Relaxed structures: P6422 TaSi2(0001) on I4/mcm CoSn2(100)

7 cells of TaSi2(0001) on 4 of CoSn2(100), with [1-540] along [01-2]; the film is strained by −0.3% and −0.8% in the plane and +0.4% along its normal. The learned potential PET-MAD placed the film on the substrate, for up to three pairs of terminations. DFT then relaxed up to 6 Å on each side of the interface, with the rest of the substrate held and the rest of the film rigid, and the same atoms of each slab alone.

The interface (32 Co, 84 Si, 64 Sn and 42 Ta atoms), relaxed in r2SCAN+rVV10:
222
Lattice="10.8314 6.2898 0 -10.8314 6.2898 0 0 0 38.4" pbc="T T F"
Sn -0.002 1.487 6.734
Sn -8.124 4.789 6.744
Sn -2.709 4.789 6.744
Sn 2.707 4.789 6.744
Sn 8.123 4.789 6.744
Sn -5.418 7.777 6.734
Sn -0.002 7.777 6.734
Sn 5.414 7.777 6.734
Co -4.069 3.14 8.108
Co -1.356 3.138 8.108
Co 1.347 3.14 8.108
Co 4.06 3.138 8.108
Co -4.069 9.43 8.108
Co -1.356 9.428 8.108
Co 1.347 9.43 8.108
Co 4.06 9.428 8.108
Sn -5.42 5.281 8.622
Sn -0.004 5.281 8.622
Sn 5.412 5.281 8.622
Sn -8.126 7.293 8.621
Sn -2.71 7.293 8.621
Sn 2.705 7.293 8.621
Sn 8.121 7.293 8.621
Sn -0.004 11.571 8.622
Sn -0.002 2.022 9.977
Sn -2.711 4.265 9.972
Sn 2.705 4.265 9.972
Sn -5.417 8.312 9.977
Sn -0.002 8.312 9.977
Sn 5.414 8.312 9.977
Sn -2.711 10.555 9.972
Sn 2.705 10.555 9.972
Co -9.477 6.289 10.966
Co -6.77 6.287 10.965
Co -4.061 6.29 10.966
Co -1.354 6.287 10.965
Co 1.354 6.289 10.966
Co 4.061 6.287 10.965
Co 6.77 6.29 10.966
Co 9.477 6.287 10.965
Sn -2.708 2.096 11.994
Sn 2.708 2.096 11.994
Sn -5.416 4.194 11.994
Sn 0 4.194 11.994
Sn 5.416 4.194 11.994
Sn -2.708 8.386 11.994
Sn 2.708 8.386 11.994
Sn 0 10.483 11.994
Sn 0 1.049 13.042
Sn -8.123 5.241 13.042
Sn -2.708 5.241 13.042
Sn 2.708 5.241 13.042
Sn 8.124 5.241 13.042
Sn -5.416 7.338 13.042
Sn 0 7.338 13.042
Sn 5.416 7.338 13.042
Co 4.047 3.103 14.104
Co -4.083 3.183 14.124
Co -1.342 3.182 14.1
Co -4.043 9.396 14.121
Co 1.351 9.434 14.09
Co 1.354 3.143 14.189
Co -1.347 9.411 14.196
Co 4.052 9.457 14.191
Sn 5.371 5.105 15.008
Sn 8.167 7.472 15.009
Sn -5.404 5.229 15.108
Sn 0.014 5.202 15.072
Sn -2.725 7.346 15.107
Sn -8.146 7.371 15.078
Sn 2.62 7.401 15.076
Sn 0.086 11.467 15.078
Sn -2.73 4.221 16.324
Sn -5.396 8.347 16.314
Sn -0.009 2.115 16.404
Sn 2.713 4.169 16.401
Sn 0.022 8.393 16.396
Sn 5.433 8.451 16.353
Sn -2.733 10.416 16.355
Sn 2.681 10.476 16.393
Co 6.767 6.289 16.712
Co 9.488 6.247 16.799
Co 4.051 6.327 16.8
Co -6.769 6.281 16.964
Co -1.36 6.297 16.959
Co 1.267 6.223 17.072
Co -9.396 6.353 17.086
Co -4.067 6.284 17.172
Sn 2.895 1.876 18.309
Sn -0.187 4.41 18.286
Sn 5.474 5.096 18.394
Sn 8.071 7.503 18.377
Sn -5.516 4.561 18.47
Sn 2.727 7.633 18.511
Sn -2.627 7.997 18.478
Sn -0.029 11.229 18.527
Si -0.002 2.607 20.674
Si -4.572 3.45 20.72
Si 2.618 3.606 20.66
Si -2.037 4.497 20.697
Si -6.758 5.406 20.705
Ta -4.1 6.251 20.719
Si -1.448 7.087 20.709
Si -6.173 8.001 20.689
Si 1.004 8.085 20.735
Si -3.648 9.038 20.723
Si 1.618 10.691 20.734
Si 7.753 5.348 20.765
Ta 0.6 5.386 20.807
Si 3.179 6.165 20.8
Si 10.256 6.335 20.802
Ta -8.822 7.104 20.791
Si 5.703 7.159 20.765
Ta 3.651 8.949 20.829
Ta -1.035 9.838 20.816
Ta 5.175 4.423 20.95
Ta -2.555 1.791 20.961
Si 1.056 1.832 22.946
Ta -5.656 4.455 22.934
Si -3.089 5.296 22.916
Si -5.125 7.195 22.915
Ta -2.56 8.039 22.935
Ta 3.621 2.639 22.953
Si -3.583 2.742 23.031
Ta -1.007 3.563 22.963
Si 1.559 4.371 22.952
Si 4.158 5.425 23.024
Si -7.752 6.186 22.952
Ta 6.723 6.246 23.021
Si -0.465 6.309 22.96
Si 9.287 7.067 23.029
Ta 2.087 7.163 22.981
Si 4.653 7.97 22.971
Si 0 8.88 22.957
Si -4.635 9.754 23.025
Si 2.615 9.902 22.965
Si -2.037 10.811 22.966
Ta 0.529 11.62 22.974
Si -4.323 4.867 25.148
Si -3.895 7.627 25.147
Ta -0.229 1.306 25.18
Si 2.298 2.237 25.155
Si -2.339 3.147 25.169
Si 4.952 3.057 25.166
Si 0.319 3.966 25.159
Ta 2.846 4.899 25.181
Si -8.96 5.759 25.158
Ta -1.789 5.798 25.157
Si 5.385 5.837 25.187
Ta -6.428 6.696 25.155
Si 0.743 6.736 25.16
Si 8.061 6.656 25.189
Si 3.415 7.561 25.168
Si -1.232 8.453 25.151
Ta 5.946 8.497 25.188
Ta 1.307 9.392 25.163
Ta -3.332 10.287 25.184
Si 3.848 10.331 25.152
Si -0.8 11.222 25.165
Ta -2.561 1.754 27.363
Si 0.072 2.667 27.363
Si 2.542 3.538 27.36
Si -4.57 3.565 27.363
Si -2.1 4.436 27.36
Ta 5.176 4.45 27.363
Si -6.742 5.335 27.36
Ta 0.534 5.348 27.363
Si 7.809 5.362 27.363
Ta -4.109 6.247 27.363
Si 10.278 6.234 27.36
Si 3.167 6.261 27.363
Ta -8.751 7.145 27.363
Si 5.636 7.132 27.36
Si -1.475 7.16 27.363
Si 0.994 8.031 27.36
Si -6.117 8.058 27.363
Si -3.648 8.929 27.36
Ta 3.628 8.942 27.363
Ta -1.014 9.841 27.363
Si 1.619 10.754 27.363
Si 1.066 1.817 29.532
Si -3.576 2.715 29.532
Ta 3.63 2.652 29.532
Ta -1.012 3.551 29.532
Ta -5.655 4.449 29.532
Si 1.554 4.383 29.531
Si -3.088 5.281 29.531
Si 4.16 5.411 29.532
Si -7.73 6.18 29.531
Ta 6.724 6.247 29.532
Si -0.482 6.309 29.532
Ta 2.082 7.145 29.532
Si 9.291 7.079 29.531
Si -5.124 7.208 29.532
Ta -2.56 8.044 29.532
Si 4.649 7.977 29.531
Si 0.007 8.876 29.531
Si -4.635 9.774 29.531
Si 2.613 9.903 29.532
Si -2.029 10.802 29.532
Ta 0.535 11.638 29.532
Ta -0.237 1.304 31.638
Ta 2.857 4.898 31.638
Ta -1.785 5.797 31.638
Ta -6.427 6.696 31.638
Ta 5.952 8.493 31.638
Ta 1.31 9.391 31.638
Ta -3.332 10.29 31.638
Si 2.304 2.179 31.742
Si -2.339 3.078 31.742
Si 4.952 3.128 31.741
Si 0.31 4.027 31.741
Si -4.332 4.925 31.741
Si -8.974 5.824 31.741
Si 5.398 5.773 31.742
Si 0.756 6.672 31.742
Si 8.046 6.722 31.741
Si -3.886 7.571 31.742
Si 3.404 7.621 31.741
Si -1.238 8.52 31.741
Si 3.851 10.266 31.742
Si -0.791 11.165 31.742

The strained slab of P6422 TaSi2(0001) alone (84 Si and 42 Ta atoms), relaxed in r2SCAN+rVV10:
126
Lattice="10.8314 6.2898 0 -10.8314 6.2898 0 0 0 24" pbc="T T F"
Si -0.007 2.672 6.413
Si 2.622 3.518 6.413
Si -4.649 3.571 6.413
Si -2.02 4.417 6.413
Si -6.663 5.316 6.413
Si 7.73 5.368 6.413
Si 10.358 6.214 6.413
Si 3.088 6.266 6.413
Si 5.716 7.113 6.413
Si -1.554 7.165 6.413
Si 1.074 8.011 6.413
Si -6.196 8.063 6.413
Si -3.568 8.91 6.413
Si 1.541 10.759 6.413
Ta -2.561 1.748 6.596
Ta 5.176 4.444 6.596
Ta 0.534 5.342 6.596
Ta -4.108 6.241 6.596
Ta -8.75 7.139 6.596
Ta 3.629 8.936 6.596
Ta -1.013 9.835 6.596
Si 1.062 1.82 8.692
Ta 3.626 2.643 8.712
Si -3.58 2.719 8.692
Ta -1.016 3.542 8.712
Ta -5.658 4.44 8.712
Si 1.549 4.366 8.692
Si -3.093 5.264 8.692
Si 4.156 5.414 8.692
Si -7.735 6.163 8.692
Ta 6.721 6.237 8.712
Si -0.486 6.313 8.692
Ta 2.079 7.136 8.712
Si 9.286 7.061 8.692
Si -5.128 7.211 8.692
Ta -2.563 8.034 8.712
Si 4.643 7.96 8.692
Si 0.001 8.858 8.692
Si -4.641 9.757 8.692
Si 2.609 9.907 8.692
Si -2.033 10.806 8.692
Ta 0.531 11.629 8.712
Ta -0.242 1.297 10.901
Si 2.289 2.224 10.892
Si -2.353 3.123 10.892
Si 4.963 3.064 10.892
Si 0.321 3.963 10.892
Si -4.321 4.861 10.892
Ta 2.853 4.891 10.901
Si -8.963 5.76 10.892
Ta -1.79 5.79 10.901
Si 5.384 5.819 10.892
Ta -6.432 6.688 10.901
Si 0.742 6.717 10.892
Si 8.058 6.658 10.892
Si -3.9 7.616 10.892
Si 3.416 7.557 10.892
Si -1.226 8.455 10.892
Ta 5.947 8.485 10.901
Ta 1.305 9.384 10.901
Ta -3.337 10.283 10.901
Si 3.837 10.312 10.892
Si -0.806 11.21 10.892
Ta -2.563 1.746 13.093
Si 0.07 2.658 13.093
Si 2.54 3.529 13.091
Si -4.572 3.557 13.093
Si -2.102 4.428 13.091
Ta 5.173 4.441 13.093
Si -6.744 5.327 13.091
Ta 0.532 5.34 13.093
Si 7.807 5.354 13.093
Ta -4.111 6.238 13.093
Si 10.276 6.225 13.091
Si 3.165 6.253 13.093
Ta -8.752 7.137 13.093
Si 5.634 7.124 13.091
Si -1.477 7.151 13.093
Si -6.119 8.05 13.093
Si 0.992 8.022 13.091
Si -3.65 8.921 13.091
Ta 3.626 8.934 13.093
Ta -1.016 9.832 13.093
Si 1.618 10.745 13.093
Si 1.064 1.808 15.263
Ta 3.627 2.644 15.263
Si -3.578 2.707 15.263
Ta -1.015 3.542 15.263
Ta -5.657 4.441 15.263
Si 1.552 4.374 15.261
Si -3.09 5.273 15.261
Si 4.158 5.402 15.263
Si -7.732 6.171 15.261
Ta 6.722 6.238 15.263
Si -0.484 6.301 15.263
Ta 2.08 7.137 15.263
Si 9.289 7.07 15.261
Si -5.126 7.199 15.263
Ta -2.562 8.035 15.263
Si 4.647 7.969 15.261
Si 0.005 8.867 15.261
Si -4.637 9.766 15.261
Si 2.611 9.895 15.263
Si -2.031 10.794 15.263
Ta 0.533 11.629 15.263
Ta -0.239 1.296 17.369
Ta 2.855 4.89 17.369
Ta -1.787 5.789 17.369
Ta -6.429 6.687 17.369
Ta 5.95 8.484 17.369
Ta 1.308 9.383 17.369
Ta -3.334 10.281 17.369
Si 2.301 2.171 17.473
Si -2.341 3.07 17.473
Si 4.95 3.12 17.471
Si 0.308 4.018 17.471
Si -4.334 4.917 17.471
Si -8.976 5.815 17.471
Si 5.396 5.765 17.473
Si 0.754 6.664 17.473
Si 8.044 6.714 17.471
Si -3.888 7.562 17.473
Si 3.402 7.613 17.471
Si -1.24 8.511 17.471
Si 3.849 10.258 17.473
Si -0.793 11.156 17.473
